Relaxed structures: amorphous Ge15Te51Se34

A learned potential made each cell by melting and quenching, and DFT then relaxed it at 0 K.

A cell of the glass, with its volume free (15 Ge, 34 Se and 51 Te atoms), relaxed in r2SCAN+rVV10:
100
Lattice="15.0902 0 0 0 15.0902 0 0 0 15.0902" pbc="T T T"
Se 5.156 3.817 0.199
Se 4.814 0.005 0.391
Te 13.982 12.101 0.414
Te 0.789 0.732 0.596
Se 13.593 3.655 0.583
Se 5.409 7.649 1.192
Se 2.005 6.122 1.34
Te 11.8 7.921 1.319
Te 6.357 11.417 1.389
Te 11.36 11.998 1.357
Ge 7.699 7.29 1.745
Te 9.83 0.613 1.815
Se 7.983 4.878 2.225
Te 0.058 13.803 2.291
Ge 5.649 4.266 2.496
Te 3.198 1.53 2.807
Te 0.346 9.832 2.875
Te 11.617 3.764 2.97
Te 4.187 11.24 3.032
Te 8.288 11.929 3.299
Te 12.685 9.813 3.357
Se 8.015 8.594 3.639
Te 7.897 14.65 3.552
Se 5.599 2.223 3.692
Se 4.439 6.006 3.653
Te 11.875 0.417 3.958
Te 10.701 7.287 4.322
Te 13.047 5.619 4.357
Te 1.117 7.927 4.691
Se 1.726 1.38 4.878
Te 5.157 9.507 5.012
Te 10.222 2.632 5.066
Te 8.764 5.333 5.08
Se 3.258 4.798 5.284
Te 10.759 13.32 5.364
Te 13.204 12.056 5.627
Te 1.985 14.023 5.686
Te 5.907 13.642 6.473
Se 15.014 3.841 6.669
Se 3.618 10.754 6.67
Te 6.847 3.14 6.785
Ge 1.799 9.226 6.842
Te 10.748 10.411 6.87
Ge 4.633 4.466 7.201
Se 9.324 6.272 7.531
Te 7.917 9.886 7.63
Te 14.329 14.624 7.565
Se 14.979 10.25 7.903
Te 3.594 14.257 7.905
Te 13.326 7.025 8.111
Te 12.955 4.299 8.247
Se 3.495 2.689 8.266
Se 2.515 7.48 8.288
Te 11.564 15.066 8.28
Te 7.768 12.877 8.408
Ge 7.573 4.983 8.514
Ge 1.197 3.243 8.556
Se 5.514 6.193 8.618
Te 7.914 0.707 9.186
Se 11.631 10.488 9.23
Ge 0.507 6.937 9.432
Te 0.366 1.001 9.639
Te 10.642 5.706 10.095
Te 8.078 8.563 10.094
Ge 0.6 10.383 10.187
Te 10.608 12.754 10.283
Se 1.228 4.866 10.373
Se 2.807 11.258 10.421
Ge 5.501 0.058 10.518
Se 8.553 4.204 10.54
Te 11.882 1.46 10.629
Te 5.485 9.415 10.588
Se 0.237 8.351 11.342
Te 9.464 0.303 11.482
Se 14.578 12.067 11.456
Se 13.74 4.829 11.896
Se 5.371 2.068 12.028
Se 2.581 14.757 12.136
Ge 1.75 12.512 12.152
Te 11.067 9.213 12.308
Se 6.669 13.771 12.298
Te 9.357 11.415 12.631
Te 11.465 5.612 12.921
Se 3.766 6.528 12.869
Te 5.666 10.146 13.202
Se 7.621 6.58 13.282
Ge 6.234 0.59 13.638
Se 1.827 3.459 13.647
Te 9.88 3.339 13.923
Ge 5.592 7.649 13.898
Ge 14.917 4.716 13.974
Te 13.03 9.127 14.174
Te 12.246 1.917 14.362
Ge 2.745 14.463 14.517
Te 2.275 11.881 14.634
Te 9.915 13.538 14.63
Ge 3.267 5.085 14.695
Se 0.395 6.857 14.856
Se 9.045 7.734 14.877
Se 7.834 1.674 15.073

A cell of the glass, with its volume free (15 Ge, 34 Se and 51 Te atoms), relaxed in r2SCAN+rVV10:
100
Lattice="15.0318 0 0 0 15.0318 0 0 0 15.0318" pbc="T T T"
Se 1.152 8.866 0.238
Te 4.866 13.696 0.167
Te 10.681 6.597 0.288
Te 13.011 13.323 0.295
Ge 9.375 0.657 0.647
Se 14.079 2.183 0.834
Se 7.129 1.374 1.132
Ge 3.027 7.726 1.22
Se 4.85 9.31 1.156
Te 7.543 6.177 1.511
Se 13.72 6.291 1.792
Te 14.41 8.736 2.078
Se 8.232 10.123 2.103
Te 5.151 5.068 2.363
Te 14.49 12.299 2.435
Ge 6.609 8.419 2.512
Se 10.677 0.495 2.613
Te 4.185 1.913 2.578
Te 3.327 14.312 2.576
Te 9.968 4.66 2.966
Se 7.067 13.638 3.099
Se 2.411 7.037 3.393
Se 10.788 12.163 3.447
Te 0.922 3.341 3.803
Ge 9.302 13.973 3.816
Ge 14.119 5.201 3.87
Te 14.519 14.744 3.865
Te 12.25 3.407 4.083
Ge 9.514 10.26 4.08
Te 2.855 10.983 4.285
Te 11.288 8.4 4.449
Ge 3.637 8.536 4.745
Se 6.036 8.252 4.798
Te 5.685 2.189 4.92
Ge 6.619 14.818 5.142
Te 1.762 14.679 5.273
Te 8.638 4.853 5.444
Te 0.375 10.555 5.362
Se 2.391 4.341 5.64
Se 14.452 6.76 5.625
Te 12.615 13.66 5.89
Se 8.873 14.808 6.007
Se 8.38 10.572 6.169
Se 5.106 13.397 6.335
Te 10.964 4.684 6.908
Se 3.131 7.796 6.885
Te 12.277 9.455 6.916
Ge 0.595 5.159 6.958
Te 10.456 11.572 7.27
Se 4.937 4.724 7.449
Se 14.162 3.399 7.655
Te 1.056 11.553 7.929
Se 3.057 1.495 8.151
Te 4.757 9.494 8.188
Te 13.914 14.29 8.176
Ge 4.71 14.789 8.211
Te 7.025 5.865 8.38
Se 6.626 1.116 8.665
Ge 4.911 2.798 8.834
Se 10.155 6.23 8.842
Se 1.19 6.042 9.078
Se 12.384 1.086 9.324
Te 13.918 11.025 9.592
Ge 14.73 4.329 9.788
Te 8.44 9.087 9.824
Se 4.081 13.219 9.838
Te 12.345 7.194 9.881
Te 2.734 9.528 10.084
Te 6.632 11.209 10.067
Te 10.198 15.013 10.546
Te 8.962 3.138 10.623
Ge 6.899 4.791 10.81
Se 0.89 2.639 10.948
Te 10.395 10.603 11.03
Se 4.839 3.624 11.072
Se 12.967 5.085 11.194
Te 14.677 9.06 11.418
Te 13.806 0.582 11.732
Te 3.389 14.944 11.812
Te 11.945 13.447 12.042
Te 4.175 8.535 12.227
Te 5.603 10.886 12.621
Te 1.581 13.041 12.58
Te 7.145 6.609 12.685
Se 7.981 14.698 12.65
Se 1.773 5.959 12.755
Te 9.83 5.828 12.894
Ge 8.566 2.109 12.962
Ge 1.074 3.779 13.105
Se 9.868 10.255 13.487
Te 13.891 11.09 13.518
Se 13.906 3.762 14.133
Te 2.62 1.976 14.218
Se 10.606 2.023 14.196
Se 9.082 13.626 14.448
Te 0.2 0.179 14.509
Te 6.891 3.354 14.53
Te 11.933 9.322 14.735
Te 2.929 11.848 14.834
Te 3.558 5.51 15.001

A cell of the glass, with its volume free (15 Ge, 34 Se and 51 Te atoms), relaxed in r2SCAN+rVV10:
100
Lattice="15.0184 0 0 0 15.0184 0 0 0 15.0184" pbc="T T T"
Te 9.842 11.661 0.085
Se 8.154 0.102 0.325
Ge 6.213 7.802 0.26
Te 2.221 8.366 0.509
Se 5.546 10.123 0.454
Se 2.549 3.098 0.569
Se 11.93 0.399 0.789
Te 0.198 6.535 1.271
Te 2.549 12.59 1.255
Te 0.207 10.432 1.816
Te 13.206 8.393 2.083
Te 5.441 6.298 2.284
Se 13.345 12.206 2.329
Te 1.418 14.907 2.315
Te 12.823 4.754 2.536
Te 9.688 6.71 2.472
Te 6.176 1.311 2.774
Ge 5.329 10.034 2.82
Se 8.849 13.296 2.936
Te 8.223 4.489 3.194
Te 10 2.315 3.277
Te 14.911 2.972 3.264
Te 3.604 8.071 3.337
Se 7.472 9.472 3.645
Ge 14.641 13.601 3.682
Se 4.617 12.067 3.833
Se 10.801 10.014 3.889
Te 4.052 2.191 4.269
Te 12.942 6.822 4.548
Ge 10.139 12.137 4.619
Te 7.273 14.514 4.641
Se 13.115 0.143 4.651
Se 1.003 12.267 5.165
Te 1.122 4.266 5.315
Te 4.86 4.506 5.581
Te 9.294 1.287 5.69
Se 1.23 8.555 5.694
Ge 7.149 10.29 5.853
Te 12.149 13.201 6.033
Te 4.603 10.917 6.135
Te 12.402 9.592 6.262
Ge 0.003 10.422 6.466
Se 8.585 12.069 6.474
Te 12.404 4.596 6.817
Te 2.006 14.669 6.766
Se 7.747 8.386 7.227
Te 14.837 3.454 7.677
Te 8.248 4.891 7.71
Te 4.508 7.879 7.84
Te 5.803 3.546 7.946
Te 14.576 14.549 7.973
Se 2.749 1.821 8.079
Te 1.709 7.489 8.141
Te 11.24 1.877 8.286
Se 9.354 9.258 8.664
Te 11.48 6.3 8.768
Te 13.361 8.351 8.768
Te 1.002 10.699 8.934
Te 9.452 14.865 8.975
Te 11.106 12.665 9.095
Se 6.128 0.226 9.175
Se 6.255 11.382 9.201
Se 14.882 12.863 9.846
Ge 3.921 0.878 9.939
Se 5.365 6.688 9.905
Te 9.313 3.837 10.002
Ge 8.152 10.476 10.335
Te 13.194 2.053 10.381
Ge 5.653 13.304 10.48
Se 3.273 13.637 10.481
Se 2.023 6.251 10.841
Se 9.883 11.869 11.23
Te 14.591 5.673 11.255
Te 3.445 2.987 11.447
Se 3.732 10.042 11.473
Ge 5.353 8.339 11.652
Te 12.206 9.621 11.74
Se 7.998 5.301 11.812
Se 7.492 1.67 11.896
Se 7.496 9.236 12.244
Se 11.137 14.612 12.408
Te 1.525 8.876 12.495
Se 6.697 12.897 12.572
Te 11.466 3.514 12.699
Te 14.966 1.33 12.903
Se 0.47 11.286 12.868
Te 13.703 7.581 13.097
Ge 7.888 3.516 13.371
Ge 6.754 0.071 13.458
Se 4.991 6.844 13.456
Te 2.325 12.884 13.518
Ge 12.398 1.23 13.601
Ge 4.215 2.584 13.928
Te 0.622 3.781 14.038
Te 12.36 11.015 14.19
Se 4.536 0.259 14.312
Ge 10.265 14.187 14.585
Se 9.795 3.566 14.767
Se 6.086 3.697 14.934
Te 8.765 7.29 14.961

A cell of the glass, with its volume free (15 Ge, 34 Se and 51 Te atoms), relaxed in r2SCAN+rVV10:
100
Lattice="15.0849 0 0 0 15.0849 0 0 0 15.0849" pbc="T T T"
Se 14.694 12.16 0.423
Ge 1.856 5.155 0.492
Se 12.526 4.169 0.551
Te 11.891 9.373 0.755
Te 7.093 10.002 0.948
Se 9.094 2.367 0.963
Se 6.05 4.814 0.952
Se 12.529 0.255 1.093
Ge 14.793 14.487 1.112
Te 12.149 12.103 1.266
Te 1.217 8.934 1.415
Se 3.652 0.663 1.467
Te 4.866 11.605 1.529
Se 9.635 6.205 1.744
Te 3.206 7.066 1.687
Ge 10.56 4.028 1.846
Se 1.127 3.435 1.972
Ge 14.059 4.327 2.411
Ge 7.513 5.676 2.636
Te 5.24 2.031 3.043
Te 2.651 13.896 2.967
Te 13.985 6.835 3.144
Te 6.89 13.4 3.104
Se 0.322 14.857 3.362
Se 6.563 7.595 3.554
Te 14.13 10.554 3.743
Te 10.205 11.923 4.003
Se 13.434 2.727 4.057
Te 10.934 3.319 4.338
Te 10.589 14.646 4.275
Se 7.75 3.987 4.377
Te 1.878 11.112 4.719
Te 3.88 5.145 4.75
Te 5.685 0.109 4.885
Te 7.717 11.751 5.266
Te 8.522 7.895 5.388
Te 0.027 6.052 5.568
Te 2.46 7.304 5.723
Te 12.054 8.776 5.86
Te 1.561 2.269 6.025
Te 12.649 14.827 6.077
Te 13.121 11.374 6.187
Ge 8.065 5.482 6.255
Te 4.149 11.86 6.439
Se 3.469 3.768 6.84
Se 2.508 0.073 6.863
Te 5.289 9.405 6.94
Te 0.717 11.728 7.245
Se 9.834 4.291 7.417
Se 6.26 5.781 7.74
Te 8.554 0.735 7.924
Te 10.269 8.196 7.941
Se 6.3 2.056 8.038
Te 8.884 10.688 8.217
Se 14.301 4.494 8.371
Te 7.231 13.497 8.538
Te 11.318 14.233 8.535
Te 14.626 8.532 8.64
Ge 1.705 0.345 9.098
Se 14.429 0.756 9.101
Te 3.827 8.658 9.149
Ge 6.876 4.024 9.222
Te 11.559 11.482 9.21
Se 9.179 4.393 9.7
Ge 0.084 2.866 9.859
Ge 14.426 6.317 9.934
Se 2.431 2.468 9.979
Te 14.382 12.253 10.155
Se 2.211 13.576 10.514
Se 7.798 7.803 10.683
Se 1.573 6.16 10.839
Te 0.453 9.891 10.946
Te 4.686 10.588 10.886
Se 5.525 4.499 11.141
Se 7.318 13.792 11.12
Te 4.526 14.607 11.181
Te 9.997 13.902 11.369
Te 12.429 6.044 11.626
Te 11.58 8.655 11.71
Se 14.357 3.276 12.072
Ge 6.97 6.136 12.133
Ge 6.487 9.207 12.147
Te 10.553 1.257 12.533
Ge 0.969 4.841 12.685
Se 14.357 14.59 12.767
Te 6.32 1.927 13.169
Se 8.826 5.094 13.212
Se 5.58 7.456 13.521
Te 13.494 9.49 13.494
Te 7.952 10.852 13.599
Se 2.923 4.001 13.749
Se 1.786 12.027 13.674
Te 4.56 13.437 13.811
Ge 12.219 14.824 13.873
Se 11.095 12.691 13.965
Te 0.828 0.791 14.332
Te 7.118 14.565 14.27
Se 0.065 6.191 14.414
Te 3.038 10.074 14.64
Ge 7.625 3.601 14.654

A cell of the glass, with its volume free (15 Ge, 34 Se and 51 Te atoms), relaxed in r2SCAN+rVV10:
100
Lattice="14.9913 0 0 0 14.9913 0 0 0 14.9913" pbc="T T T"
Te 14.58 14.6 0.428
Te 10.26 12.58 0.528
Se 12.204 6.706 0.776
Se 2.428 13.132 0.79
Te 7.715 13.197 1.209
Te 4.87 5.556 1.293
Te 8.088 8.573 1.309
Se 2.571 4.457 1.618
Te 2.225 10.878 1.973
Te 14.527 6.792 2.085
Te 11.109 4.931 2.323
Te 10.855 10.456 2.331
Te 13.577 11.046 2.383
Te 4.371 14.034 2.702
Te 8.184 0.438 2.805
Se 11.942 0.106 3.338
Se 0.059 2.532 3.411
Te 5.496 2.764 3.502
Se 6.288 10.499 3.565
Ge 4.145 11.61 3.602
Se 3.374 8.123 4.028
Te 7.765 6.717 4.141
Te 12.605 5.794 4.445
Ge 13.967 0.676 4.468
Ge 5.748 8.371 4.598
Se 0.659 14.039 4.731
Te 6.523 14.232 4.734
Te 11.631 8.369 4.844
Se 9.667 2.771 4.9
Te 3.613 4.241 4.891
Ge 1.474 2.802 5.298
Ge 11.05 0.847 5.427
Se 5.778 1.431 5.733
Te 14.452 8.459 5.813
Se 3.257 11.627 5.82
Se 12.601 12.102 5.817
Ge 3.3 9.246 6.163
Te 8.57 10.569 6.407
Te 1.829 0.51 6.547
Se 13.064 1.306 6.59
Se 0.547 4.617 6.604
Se 9.552 14.384 6.553
Se 8.121 5.973 6.687
Ge 9.247 3.855 7.009
Se 5.44 8.557 6.952
Ge 10.531 12.241 7.007
Ge 13.677 10.499 7.202
Se 1.656 8.59 7.647
Se 11.521 4.169 7.756
Te 4.668 4.717 7.965
Se 8.076 2.139 8.225
Te 5.882 13.027 8.151
Te 0.802 11.452 8.482
Te 8.644 9.025 8.677
Te 3.135 2.617 8.909
Te 11.976 9.536 8.913
Te 0.567 3.702 8.993
Te 14.455 13.811 9.246
Te 11.655 5.983 9.548
Te 10.828 11.976 9.551
Te 3.683 13.297 9.807
Te 7.833 13.93 9.833
Se 8.189 5.364 10.166
Se 6.789 10.035 10.196
Se 11.754 1.222 10.333
Te 5.644 5.838 10.318
Ge 8.178 2.989 10.426
Te 3.849 10.579 10.848
Te 14.641 9.925 10.905
Se 6.131 2.223 11.371
Te 2.448 6.857 11.441
Se 13.614 13.078 11.592
Te 0.53 1.52 11.69
Ge 10.063 2.081 11.74
Te 12.903 4.836 11.715
Te 7.66 11.828 11.737
Ge 13.196 0.367 12.059
Te 9.437 7.888 12.192
Se 4.506 7.942 12.481
Te 1.729 11.015 12.508
Te 3.456 0.142 12.586
Se 2.613 4.603 12.606
Te 10.808 10.144 12.823
Se 9.225 0.145 12.894
Ge 7.069 1.093 13.263
Te 13.277 8.888 13.338
Te 10.874 3.96 13.376
Se 5.575 14.331 13.811
Te 5.809 4.443 13.999
Se 12.426 0.624 14.289
Ge 0.724 1.722 14.287
Ge 1.418 5.1 14.628
Te 9.172 6.582 14.635
Te 6.438 10.059 14.569
Se 3.042 1.763 14.671
Te 13.936 11.433 14.693
Se 0.842 7.385 14.807
Te 3.866 9.179 14.765
Se 7.595 2.782 14.89
Se 14.483 3.693 14.864

A cell of the glass, with its volume free (15 Ge, 34 Se and 51 Te atoms), relaxed in r2SCAN+rVV10:
100
Lattice="14.9566 0 0 0 14.9566 0 0 0 14.9566" pbc="T T T"
Se 0.075 10.764 0.014
Ge 5.699 8.757 0.094
Te 11.451 6.445 0.188
Te 10.191 10.613 0.161
Ge 6.751 12.281 0.156
Te 12.742 2.505 0.597
Ge 3.051 7.229 0.736
Te 8.748 3.871 0.941
Te 3.328 0.478 1.01
Se 9.499 14.699 0.98
Te 3.035 12.525 1.213
Se 5.261 6.919 1.587
Se 6.563 10.385 1.597
Te 3.956 3.474 1.673
Ge 10.513 12.7 1.692
Se 7.274 14.024 1.746
Te 0.739 1.043 1.756
Se 12.764 13.441 1.816
Ge 13.824 11.333 2.023
Se 1.222 7.632 2.205
Se 12.385 9.471 2.546
Te 11.466 3.762 2.898
Te 1.528 3.479 3.235
Se 9.203 8.109 3.317
Se 0.746 11.735 3.409
Te 5.079 12.693 3.415
Te 5.748 2.225 3.484
Te 7.84 3.957 3.553
Se 9.522 12.045 3.796
Ge 10.57 9.945 4.07
Ge 2.115 7.539 4.404
Te 11.734 1.467 4.453
Ge 14.941 13.926 4.53
Se 3.881 9.188 4.594
Te 3.433 14.702 4.59
Se 2.979 5.38 4.799
Se 13.5 6.58 4.869
Se 9.341 0.59 4.975
Se 6.23 6.21 5.125
Te 14.54 2.514 5.447
Ge 8.235 7.473 5.408
Se 12.742 13.052 5.369
Se 6.896 13.465 5.498
Te 0.096 8.365 5.822
Te 2.294 11.211 6.074
Se 9.983 6.087 6.271
Ge 5.252 8.058 6.277
Se 11.041 9.673 6.371
Se 7.26 9.336 6.591
Ge 4.881 13.838 6.605
Te 13.609 4.755 6.675
Se 1.039 13.494 6.909
Te 2.766 2.01 7.004
Se 7.197 3.177 7.019
Ge 8.911 1.489 7.133
Te 9.96 11.959 7.226
Ge 13.756 12.841 7.45
Se 4.244 11.7 7.629
Te 3.346 4.959 7.698
Ge 8.871 4.68 7.826
Se 3.978 7.577 8.182
Se 8.214 14.452 8.343
Te 4.846 0.851 8.365
Te 10.671 2.86 8.493
Se 13.821 10.82 8.735
Se 12.881 14.319 9.088
Te 9.206 8.297 9.429
Te 0.691 2.339 9.466
Te 0.173 6.513 9.46
Te 7.733 6.028 9.744
Se 10.205 11.528 9.709
Te 6.615 11.185 10.027
Te 2.414 9.974 10.097
Ge 12.477 12.211 10.124
Te 4.311 4.671 10.347
Te 3.03 13.843 10.656
Te 9.256 14.806 10.664
Te 12.86 5.755 10.916
Te 8.207 2.333 11.18
Te 2.804 2.53 11.206
Te 5.767 13.546 11.238
Te 13.434 2.248 11.391
Te 1.794 7.616 11.421
Te 11.175 8.069 11.381
Te 5.299 9.286 11.491
Te 1.579 11.915 11.937
Se 12.562 12.313 12.455
Te 10.419 5.217 12.862
Te 6.295 1.678 13.18
Se 7.048 8.19 13.209
Te 13.461 9.902 13.161
Te 8.613 11.987 13.352
Te 10.871 2.404 13.484
Te 0.126 1.701 13.65
Te 2.636 5.312 13.946
Se 4.632 12.679 14.087
Te 6.395 4.156 14.351
Te 14.904 4.606 14.396
Se 3.438 9.199 14.376
Se 13.782 7.225 14.627
